Relaxed structures: amorphous Si64H23C8N5 at 2.295 g/cm³

A learned potential made each cell by melting and quenching, and DFT then relaxed it at 0 K.

A cell of the glass, at a fixed density (C10H28N6Si78), relaxed in r2SCAN+rVV10:
122
Lattice="12.058 0 0 0 12.058 0 0 0 12.058" pbc="T T T"
Si 1.518 8.672 0.344
Si 6.701 7.503 0.466
Si 0.918 2.964 0.768
Si 10.685 5.316 0.901
Si 8.743 1.644 0.967
Si 10.271 7.564 0.996
Si 4.603 5.057 1.088
Si 6.987 5.203 1.125
Si 3.243 3.095 1.208
Si 0.891 5.246 1.2
Si 3.165 11.959 1.32
Si 6.511 0.856 1.377
H 11.615 1.199 1.575
Si 4.89 10.333 1.632
Si 3.367 8.523 1.775
Si 11.235 10.957 1.834
Si 11.978 8.754 1.983
C 11.932 2.117 2.102
N 9.993 4.538 2.32
Si 10.214 2.816 2.475
Si 3.622 6.399 2.709
Si 6.633 8.241 2.707
Si 1.266 11.977 2.802
H 5.833 3.179 2.916
Si 8.613 5.415 2.927
Si 8.926 7.915 2.887
N 3.23 2.904 2.951
Si 9.164 10.457 3.01
Si 6.737 10.625 3.036
C 0.635 1.725 3.395
Si 1.512 5.621 3.422
Si 2.448 9.884 3.505
Si 4.738 2.585 3.72
H 4.878 1.112 3.773
H 8.125 2.084 3.751
H 10.057 2.494 3.916
Si 1.818 3.133 3.912
H 6.253 5.475 3.948
Si 5.419 6.699 4.093
H 6.682 1.178 4.168
H 11.989 1.534 4.218
Si 1.043 7.959 4.164
C 7.573 1.655 4.578
C 9.482 11.179 4.711
H 10.496 11.591 4.671
C 8.636 4.99 4.772
H 8.809 3.915 4.88
H 10.757 5.479 4.96
Si 9.555 7.631 5.085
Si 4.07 9.924 5.228
H 7.256 2.451 5.255
H 2.148 2.946 5.342
H 7.707 5.221 5.292
Si 6.463 10.174 5.324
H 2.893 0.084 5.38
C 9.794 5.777 5.397
H 9.531 10.363 5.447
H 4.642 0.187 5.485
H 0.218 11.806 5.524
Si 8.394 0.354 5.591
Si 4.802 3.688 5.749
Si 11.556 8.682 5.731
Si 2.815 7.996 5.942
C 3.771 11.708 5.883
H 11.112 3.523 6.042
Si 4.205 5.999 6.118
H 10.296 1.603 6.243
H 6.227 3.83 6.167
Si 7.594 8.282 6.157
H 0.972 5.731 6.26
N 7.058 11.525 6.276
H 9.847 5.577 6.472
Si 0.043 10.881 6.703
C 9.531 1.12 6.863
H 0.318 2.604 6.898
N 3.843 3.004 7.045
C 11.661 3.431 6.984
Si 6.041 6.905 7.191
H 9.031 1.92 7.419
Si 0.46 5.004 7.45
C 3.655 11.879 7.392
H 7.091 2.64 7.742
H 10.934 3.171 7.759
Si 11.273 7.787 7.802
Si 3.491 4.493 7.904
Si 4.114 1.567 8.034
Si 9.003 8.51 8.023
Si 2.071 10.977 7.955
Si 6.935 11.544 8.024
Si 10.427 11.978 8.019
H 7.893 4.529 8.125
N 11.388 6.069 8.232
Si 2.418 8.664 8.167
N 1.842 4.552 8.39
Si 4.846 10.716 8.389
Si 4.767 8.393 8.515
Si 6.388 1.647 8.599
Si 7.026 5.542 8.801
Si 8.801 10.594 8.928
Si 0.379 9.104 9.289
Si 5.062 4.623 9.705
Si 8.567 7.027 9.711
Si 10.658 6.053 9.832
Si 1.675 3.728 9.934
Si 1.497 11.988 9.97
Si 11.347 0.569 10.123
Si 2.985 1.775 10.088
Si 6.092 2.691 10.651
Si 4.491 10.414 10.666
Si 11.837 2.733 10.751
Si 0.391 7.366 10.787
Si 5.089 8.132 10.867
Si 10.079 4.188 11.009
Si 1.855 5.658 11.204
Si 4.076 6.117 11.185
Si 8.462 10.508 11.219
Si 8.642 8.267 11.635
Si 2.365 10.674 11.62
Si 7.965 3.516 11.761
Si 6.303 11.13 11.93
Si 4.424 1.57 12.039
Si 10.104 11.95 12.021

A cell of the glass, at a fixed density (C9H28N6Si77), relaxed in r2SCAN+rVV10:
120
Lattice="11.9911 0 0 0 11.9911 0 0 0 11.9911" pbc="T T T"
H 9.595 11.832 0.325
Si 10.141 4.712 0.459
Si 10.129 7.1 0.608
Si 2.277 7.804 0.742
Si 11.975 1.503 0.767
H 8.721 7.508 0.834
Si 6.911 2.395 0.932
Si 4.014 4.38 0.876
Si 4.46 8.439 0.942
Si 7.928 4.543 1.141
Si 0.949 9.679 1.054
Si 3.726 0.784 1.179
N 5.675 7.191 1.229
H 10.694 1.048 1.357
Si 0.141 3.826 1.4
Si 1.575 11.969 1.493
H 8.528 11.633 1.564
Si 5.508 11.421 1.7
Si 4.85 2.599 2.026
Si 7.515 0.509 2.183
Si 11.22 8.505 2.151
Si 4.876 6.012 2.306
H 7.76 9.832 2.485
H 7.749 8.087 2.631
H 10.216 9.503 2.617
Si 2.696 6.646 2.691
H 9.526 2.47 2.779
H 8.969 6.651 2.947
Si 4.413 9.763 2.862
Si 0.994 5.141 3.221
C 7.715 9.01 3.205
Si 8.332 5.353 3.315
C 10.046 1.871 3.523
Si 1.728 0.402 3.73
H 11.092 2.096 3.687
H 8.603 9.066 3.835
Si 11.965 7.181 3.928
C 8.06 0.424 4.003
H 8.107 11.321 4.114
C 9.449 0.899 4.202
Si 6.216 5.608 4.196
Si 6.117 9.076 4.168
H 0.374 0.571 4.311
Si 5.174 2.362 4.297
Si 2.002 8.209 4.261
Si 2.781 10.402 4.339
H 10.909 3.889 4.457
Si 2.958 2.101 4.814
H 10.043 0.342 4.925
H 0.123 10.524 4.878
Si 9.783 4.656 5.012
Si 6.566 0.765 5.136
Si 1.92 4.227 5.153
H 8.703 7.562 5.151
Si 5.61 7.313 5.532
Si 6.186 3.919 5.742
Si 10.767 6.605 5.793
Si 3.29 7.168 5.838
H 9.576 9.775 5.79
Si 5.978 10.687 5.762
N 2.966 5.448 5.966
C 0.15 10.487 5.967
C 9.238 7.66 6.107
H 11.475 1.045 6.303
H 0.763 9.646 6.292
H 11.124 10.287 6.279
H 11.263 2.879 6.44
Si 3.776 10.809 6.433
C 9.231 9.114 6.588
Si 8.452 3.762 6.694
Si 0.552 0.141 6.77
Si 2.719 0.93 6.83
H 8.66 7.024 6.793
H 9.26 0.59 6.884
Si 0.491 3.591 6.927
Si 7.504 9.667 7.152
Si 6.348 1.425 7.408
Si 0.264 5.843 7.474
Si 6.513 7.633 7.636
Si 3.133 8.914 7.612
Si 8.656 1.656 7.729
Si 5.031 3.384 7.659
Si 2.547 5.35 7.694
H 11.624 8.591 7.866
Si 2.555 3.007 8.061
Si 10.288 9.184 8.136
Si 8.454 4.724 8.912
N 10.645 10.711 8.866
Si 4.806 8.254 9.026
Si 0.206 11.544 8.964
Si 5.823 0.038 9.182
Si 7.533 10.564 9.226
Si 8.114 7.032 9.275
N 9.523 8.094 9.267
Si 1.976 10.026 9.325
C 9.404 1.462 9.503
Si 6.369 3.762 9.498
Si 3.71 6.295 9.52
Si 11.782 5.717 9.672
N 10.598 2.317 9.818
Si 9.488 11.556 9.848
Si 3.839 11.229 10.141
H 8.583 1.732 10.194
Si 10.294 4.004 10.185
Si 2.014 2.76 10.281
Si 0.045 1.493 10.399
Si 10.744 7.613 10.425
Si 6.516 8.948 10.477
Si 6.057 1.832 10.739
Si 1.763 6.439 10.786
N 7.32 7.423 10.816
Si 5.07 5.014 10.893
Si 0.723 8.838 10.869
Si 3.757 1.421 10.989
C 9.884 11.079 11.594
H 10.958 10.903 11.709
H 9.359 10.147 11.842
Si 5.198 10.224 11.769
Si 1.876 4.417 11.952
Si 6.592 6.329 11.98

A cell of the glass, at a fixed density (C10H28N6Si78), relaxed in r2SCAN+rVV10:
122
Lattice="12.058 0 0 0 12.058 0 0 0 12.058" pbc="T T T"
Si 7.018 4.086 0.197
Si 11.019 4.744 0.212
Si 0.246 9.634 0.212
Si 6.496 0.202 0.29
Si 4.726 7.181 0.3
Si 8.317 7.517 0.327
Si 1.143 6.39 0.389
N 10.317 3.213 0.632
Si 5.671 2.327 0.85
Si 11.385 1.872 0.908
N 1.687 0.034 1.161
N 1.71 9.37 1.221
Si 2.251 1.668 1.264
Si 6.684 6.194 1.326
Si 2.606 7.879 1.32
N 0.81 2.609 1.385
C 12.011 5.458 1.586
Si 9.056 9.129 1.83
Si 5.487 10.59 1.806
H 11.223 11.759 1.879
H 8.699 0.189 1.951
Si 3.08 4.644 2.004
H 9.372 5.849 2.017
C 10.83 0.66 2.244
Si 1.859 10.747 2.249
H 8.771 3.404 2.386
Si 0.869 4.025 2.393
Si 4.075 2.557 2.532
Si 10.671 6.106 2.721
C 9.415 0.393 2.763
H 0.096 8.795 2.878
H 11.479 0.891 3.099
Si 7.059 9.428 3.105
H 7.175 3.466 3.162
Si 3.047 6.736 3.245
Si 10.767 8.381 3.167
H 0.721 10.765 3.217
C 8.236 3.252 3.327
H 9.454 11.499 3.321
H 6.471 0.507 3.382
Si 3.766 10.642 3.519
Si 6.79 7.081 3.575
H 11.116 3.069 3.745
H 1.646 0.865 3.828
H 10.532 5.271 3.931
Si 8.539 1.522 3.962
C 0.096 3.337 3.974
H 8.617 3.992 4.033
H 0.622 2.405 4.2
H 2.415 4.301 4.284
H 0.393 5.711 4.344
Si 2.998 0.616 4.403
C 6.932 0.615 4.384
C 4.094 2.127 4.354
Si 4.831 6.323 4.686
H 0.088 3.941 4.877
Si 1.354 6.693 4.864
Si 7.124 10.869 5.046
H 9.446 1.629 5.132
Si 3.368 3.665 5.194
N 4.792 4.665 5.235
Si 5.648 1.622 5.345
Si 8.405 7.16 5.343
Si 10.164 8.767 5.346
H 7.332 4.559 5.547
H 9.073 5.86 5.629
Si 3.609 9.54 5.77
H 2.1 5.95 5.939
Si 6.125 3.857 6.018
Si 9.139 10.663 6.268
H 11.172 5.007 6.401
Si 0.009 7.898 6.361
H 9.186 3.733 6.583
Si 4.523 7.505 6.617
Si 5.354 10.803 6.635
Si 3.1 0.614 6.671
C 4.997 0.577 6.797
H 0.034 2.234 6.93
C 2.569 3.485 6.882
Si 6.786 7.258 7.043
Si 1.599 9.359 7.201
C 2.784 2.271 7.43
Si 9.559 0.625 7.458
Si 11.721 5.842 7.514
Si 8.692 2.762 7.607
Si 1.421 11.552 7.81
Si 11.803 1.101 7.862
Si 1.804 4.818 8.043
Si 6.463 3.287 8.24
Si 8.971 9.8 8.432
Si 5.313 1.323 8.508
Si 3.318 6.571 8.481
Si 5.502 9.994 8.805
Si 7.632 6.171 8.87
Si 9.912 5.613 9.082
Si 7.26 8.489 9.131
Si 3.19 1.919 9.343
Si 2.034 8.32 9.29
H 11.693 10.71 9.438
Si 8.554 11.885 9.406
Si 9.801 3.296 9.583
Si 10.737 9.636 9.891
Si 2.398 11.828 9.891
Si 11.828 2.107 9.982
Si 1.632 3.53 10.021
Si 6.274 11.876 9.96
Si 6.314 4.703 10.105
Si 3.632 9.851 10.177
Si 4.348 5.865 10.451
Si 0.085 7.857 10.783
H 11.978 4.483 11.15
Si 10.09 6.568 11.191
Si 7.489 9.369 11.301
N 11.778 1.069 11.436
Si 3.814 1.759 11.621
Si 8.778 0.37 11.667
Si 8.936 2.805 11.698
Si 2.666 4.801 11.672
Si 0.891 11.81 11.655
H 4.03 0.282 11.919
Si 5.18 9.365 11.929
Si 9.835 10.352 12.05

A cell of the glass, at a fixed density (C10H28N6Si78), relaxed in r2SCAN+rVV10:
122
Lattice="12.058 0 0 0 12.058 0 0 0 12.058" pbc="T T T"
Si 11.858 8.011 0.16
C 0.268 11.618 0.15
H 8.173 1.822 0.267
Si 10.734 4.813 0.422
Si 8.363 8.107 0.363
N 4.996 8.725 0.439
H 10.208 12.023 0.466
H 0.612 0.511 0.565
H 9.856 2.535 0.592
H 11.582 2.525 0.681
Si 8.612 5.808 0.742
Si 7.709 11.081 0.76
H 0.395 10.859 0.928
Si 5.708 0.275 0.976
Si 7.012 2.189 1.139
Si 2.321 2.476 1.104
C 10.702 3.028 1.088
Si 3.449 9.112 1.222
Si 6.537 9.107 1.236
Si 3.982 4.017 1.431
Si 10.159 8.908 1.536
H 1.094 3.173 1.564
Si 2.614 5.924 1.554
Si 0.213 6.066 1.602
H 11.043 0.697 1.929
H 10.258 10.324 1.98
Si 4.027 11.197 2.003
H 9.338 0.914 2.151
Si 2.59 0.736 2.569
C 10.315 1.137 2.604
C 10.56 2.663 2.602
H 9.961 8.074 2.746
H 0.24 0.124 2.907
H 9.607 3.119 2.927
Si 8.185 5.416 3.017
H 0.086 9.519 2.999
Si 2.78 7.755 3.116
Si 7.293 3.135 3.202
N 11.754 6.292 3.292
Si 5.022 3.494 3.404
H 1.736 3.755 3.386
C 1.146 0.053 3.494
Si 6.803 9.263 3.543
H 1.354 11.044 3.63
N 11.889 9.127 3.904
Si 10.286 5.806 4.122
Si 6.835 7.018 4.137
Si 4.931 10.571 4.054
Si 0.599 7.564 4.172
Si 10.328 0.34 4.296
Si 3.707 1.815 4.259
Si 11.508 3.1 4.268
C 1.306 3.542 4.369
Si 4.486 6.922 4.476
N 8.639 0.13 4.72
Si 7.404 1.368 4.762
Si 10.799 10.136 4.83
Si 8.416 10.427 4.839
H 1.31 4.511 4.895
Si 3.002 9.7 4.964
N 10.59 4.367 5.06
H 10.022 6.928 5.078
Si 5.318 0.451 5.246
Si 1.082 0.886 5.188
C 2.129 2.466 5.179
Si 4.393 4.777 5.162
C 11.364 1.528 5.297
Si 4.072 8.229 6.341
Si 7.581 2.986 6.381
Si 7.355 6.744 6.39
Si 1.885 11.122 6.427
Si 3.043 3.451 6.494
Si 9.647 4.067 6.496
Si 6.115 4.83 6.652
Si 0.457 7.585 6.7
Si 11.96 9.865 6.823
Si 7.416 10.22 6.957
Si 11.022 1.525 7.101
Si 6.118 8.391 7.337
H 10.01 0.461 7.393
Si 5.524 11.659 7.427
N 10.481 3.062 7.631
Si 9.006 5.9 7.738
Si 2.507 7.454 7.828
H 1.114 2.174 7.993
Si 2.589 5.132 8.106
H 0.983 0.408 8.205
C 0.432 1.34 8.198
Si 4.497 2.525 8.163
Si 3.322 11.178 8.294
Si 11.115 6.564 8.448
Si 6.869 2.48 8.513
Si 4.827 4.786 8.628
Si 11.051 10.255 8.898
Si 8.71 10.534 8.9
Si 7.111 0.242 9.086
H 0.051 1.477 9.209
Si 10.15 3.288 9.325
Si 8.056 4.37 9.346
Si 6.354 7.933 9.535
Si 2.961 9.165 9.528
H 11.894 11.287 9.524
Si 3.372 1.102 9.607
H 10.086 1.962 10.001
Si 10.841 8.206 10.042
Si 1.788 4.67 10.217
Si 11.536 4.907 10.19
Si 8.502 8.547 10.172
Si 5.162 6.184 10.438
Si 5.004 9.296 10.8
H 10.781 0.375 10.923
Si 5.263 1.349 10.874
H 0.511 1.971 10.859
Si 1.927 2.414 10.901
Si 6.329 11.215 11.022
Si 7.023 5.094 11.274
Si 2.941 6.421 11.37
H 10.519 10.75 11.384
H 0.953 11.366 11.389
Si 1.952 8.613 11.543
C 10.892 11.717 11.739
Si 5.614 3.426 11.898

A cell of the glass, at a fixed density (C10H28N6Si78), relaxed in r2SCAN+rVV10:
122
Lattice="12.058 0 0 0 12.058 0 0 0 12.058" pbc="T T T"
H 11.375 2.891 0.148
H 8.228 7.129 0.132
Si 7.99 1.882 0.247
H 9.828 8.953 0.174
C 0.032 5.934 0.321
Si 5.136 7.207 0.35
Si 3.292 10.411 0.392
Si 2.494 3.91 0.591
H 9.429 5.418 0.919
Si 2.062 8.525 0.934
H 0.388 6.682 1.041
C 11.084 3.181 1.163
C 9.972 8.814 1.248
Si 7.037 10.4 1.244
Si 10.796 5.005 1.316
Si 2.212 1.697 1.406
H 9.532 7.864 1.546
H 0.717 8.719 1.5
H 11.044 8.789 1.452
Si 4.546 1.33 1.575
Si 10.783 12.027 1.705
Si 9.732 2.032 1.787
H 11.956 2.971 1.798
Si 6.616 8.171 1.828
Si 7.164 4.185 2.029
Si 4.889 11.148 1.995
Si 3.459 7.06 2.05
H 7.739 7.27 2.224
Si 9.213 10.274 2.156
Si 3.169 4.792 2.621
H 11.962 9.729 2.857
Si 0.646 0.72 3.026
Si 5.393 5.02 3.099
C 11.012 5.534 3.089
H 11.172 6.619 3.099
Si 5.733 2.521 3.201
H 1.029 4.971 3.227
H 1.201 7.374 3.244
Si 4.969 8.117 3.465
H 11.993 3.705 3.705
H 10.087 5.387 3.651
C 0.085 4.786 3.753
Si 0.685 10.554 3.809
Si 9.381 2.506 4.033
Si 8.066 4.545 4.206
Si 8.392 9.353 4.161
C 1.257 7.367 4.331
Si 4.604 11.426 4.307
Si 7.419 1.275 4.372
Si 3.705 3.243 4.404
H 1.843 6.508 4.658
H 0.24 7.225 4.712
H 0.261 5.055 4.795
Si 8.065 6.951 4.802
Si 6.891 11.13 4.841
Si 11.444 1.689 4.878
Si 5.73 6.453 4.921
Si 1.851 8.969 5.087
Si 3.102 0.984 5.173
Si 4.11 9.425 5.225
Si 11.479 11.511 5.475
H 3.57 7.131 5.562
Si 9.665 10.167 5.916
H 10.792 4.643 6.126
Si 6.717 4.159 6.179
H 1.529 3.535 6.336
C 4.341 6.762 6.256
Si 6.657 1.847 6.478
Si 4.402 4.17 6.492
Si 1.502 11.817 6.56
H 9.33 3.049 6.686
Si 0.231 2.927 6.759
Si 4.442 1.455 7.03
N 3.772 5.669 7.009
Si 8.631 6.934 7.031
Si 7.746 10.905 7.011
C 11.006 4.286 7.154
Si 0.985 8.364 7.194
Si 4.841 8.38 7.255
Si 10.811 8.821 7.32
N 0.995 6.574 7.354
N 10.302 7.152 7.51
C 9.666 3.589 7.59
N 4.016 3.025 7.711
Si 8.146 4.82 7.835
Si 7.18 8.722 7.762
Si 11.497 5.956 7.912
Si 2.914 10.453 7.918
Si 2.47 6.005 8.103
Si 0.666 1.119 8.233
Si 7.656 0.836 8.312
Si 4.219 0.034 8.812
Si 9.456 2.187 8.961
N 2.095 4.573 9.007
Si 3.274 3.288 9.247
Si 10.27 10.097 9.185
Si 3.672 7.787 9.299
Si 1.672 9.17 9.257
Si 10.9 0.324 9.506
N 11.696 5.828 9.627
Si 2.428 1.183 9.735
Si 8.209 9.085 9.823
Si 6.145 0.319 10.046
Si 7.528 5.25 10.024
H 0.129 3.24 10.077
Si 0.751 4.592 10.106
Si 5.304 5.893 10.499
Si 11.863 9.267 10.675
Si 8.747 3.424 10.787
Si 8.809 7.035 10.829
Si 11.21 6.882 10.938
Si 6.658 10.317 11.01
H 10.028 4.096 11.133
Si 4.651 9.092 11.071
Si 4.437 3.842 11.168
H 2.016 5.898 11.523
H 8.359 0.586 11.593
Si 11.757 11.508 11.621
Si 5.714 1.938 11.721
H 1.899 7.842 11.68
Si 1.923 0.157 11.762
C 1.253 5.14 11.8

A cell of the glass, at a fixed density (C9H28N6Si77), relaxed in r2SCAN+rVV10:
120
Lattice="11.9911 0 0 0 11.9911 0 0 0 11.9911" pbc="T T T"
Si 9.992 11.638 0.032
Si 2.318 7.649 0.093
Si 0.36 11.82 0.33
H 7.311 6.764 0.4
C 4.109 8.184 0.502
H 5.506 11.774 0.631
H 5.331 4.053 0.722
C 6.583 11.707 0.811
H 6.558 5.244 0.909
Si 2.915 2.19 1.071
N 9.978 6.137 1.245
C 6.706 6.285 1.172
H 6.834 10.745 1.258
H 8.411 8.351 1.432
Si 3.253 9.688 1.387
H 6.886 0.517 1.488
Si 2.315 4.327 1.688
Si 9.266 4.552 1.689
Si 5.144 7.132 1.748
Si 11.209 9.225 1.7
Si 10.95 3.014 1.846
H 5.419 2.481 2.142
H 7.284 6.298 2.106
Si 9.561 7.629 2.074
H 6.05 9.319 2.296
Si 1.312 8.451 2.37
Si 9.853 11.1 2.354
Si 1.022 0.205 2.545
C 2.756 1.055 2.598
Si 4.06 5.363 2.877
C 5.862 8.418 2.896
Si 3.768 11.479 2.938
Si 0.436 4.269 3.042
Si 10.94 1.047 3.112
H 6.846 8.087 3.237
H 5.213 11.73 3.188
Si 5.053 3.247 3.381
Si 0.709 6.512 3.579
H 3.928 8.821 3.814
Si 1.429 10.313 3.941
Si 8.623 4.666 3.982
C 4.985 8.731 4.075
Si 3.336 1.92 4.297
Si 9.036 7.048 4.272
Si 8.351 10.743 4.278
N 3.022 10.877 4.395
Si 6.951 3.079 4.643
Si 2.645 5.915 4.645
H 5.275 9.662 4.572
H 5.988 5.889 4.804
H 5.037 7.92 4.803
Si 0.031 3.427 5.244
Si 11.207 7.255 5.177
Si 7.586 0.814 5.3
Si 11.28 1.117 5.398
Si 2.293 3.728 5.485
Si 11.942 9.47 5.607
Si 7.804 8.404 5.809
Si 10.058 10.829 5.847
Si 3.432 11.84 5.839
Si 9.829 4.046 5.927
Si 6.486 6.411 6.122
Si 2.864 7.458 6.386
Si 9.32 1.838 6.579
Si 1.154 0.397 6.748
Si 5.813 11.897 6.705
Si 5.972 3.248 6.761
H 5.666 1.792 7.032
Si 3.707 9.614 6.984
Si 3.87 4.047 7.13
Si 6.127 9.566 7.082
Si 8.358 5.491 7.179
Si 4.523 6.269 7.409
Si 11.257 6.522 7.405
Si 9.211 7.685 7.67
Si 0.452 10.344 7.758
Si 1.436 6.872 8.128
Si 0.173 1.951 8.282
Si 10.199 10.828 8.269
Si 11.521 4.325 8.515
Si 7.053 4.194 8.579
Si 10.014 1.133 8.722
N 6.293 8.853 8.701
C 3.478 9.475 8.873
Si 5.594 0.176 9.092
N 4.637 6.619 9.145
Si 1.73 8.89 9.136
Si 3.184 3.413 9.226
H 7.682 3.059 9.307
Si 2.185 1.308 9.357
H 5.553 1.627 9.41
Si 7.725 8.141 9.395
Si 4.827 8.33 9.524
Si 1.52 5.03 9.573
Si 3.482 11.22 9.694
H 6.776 11.575 9.78
Si 5.386 5.249 9.948
H 7.307 6.859 10.024
N 4.4 3.857 10.394
Si 9.87 9.92 10.433
Si 10.254 4.663 10.452
N 8.375 9.099 10.65
Si 9.453 1.65 10.97
C 1.377 8.828 10.967
H 5.84 5.794 11.217
H 7.058 3.995 11.291
C 5.106 8.631 11.371
Si 11.535 8.6 11.407
H 5.279 9.719 11.411
Si 1.332 1.729 11.451
Si 2.075 10.498 11.547
H 5.848 1.97 11.639
Si 11.35 2.89 11.564
Si 8.459 3.681 11.616
H 6.091 8.202 11.59
H 7.954 9.12 11.572
H 7.097 11.815 11.848
Si 4.788 2.984 11.864
Si 1.372 5.557 11.903
Si 11.092 6.301 11.868
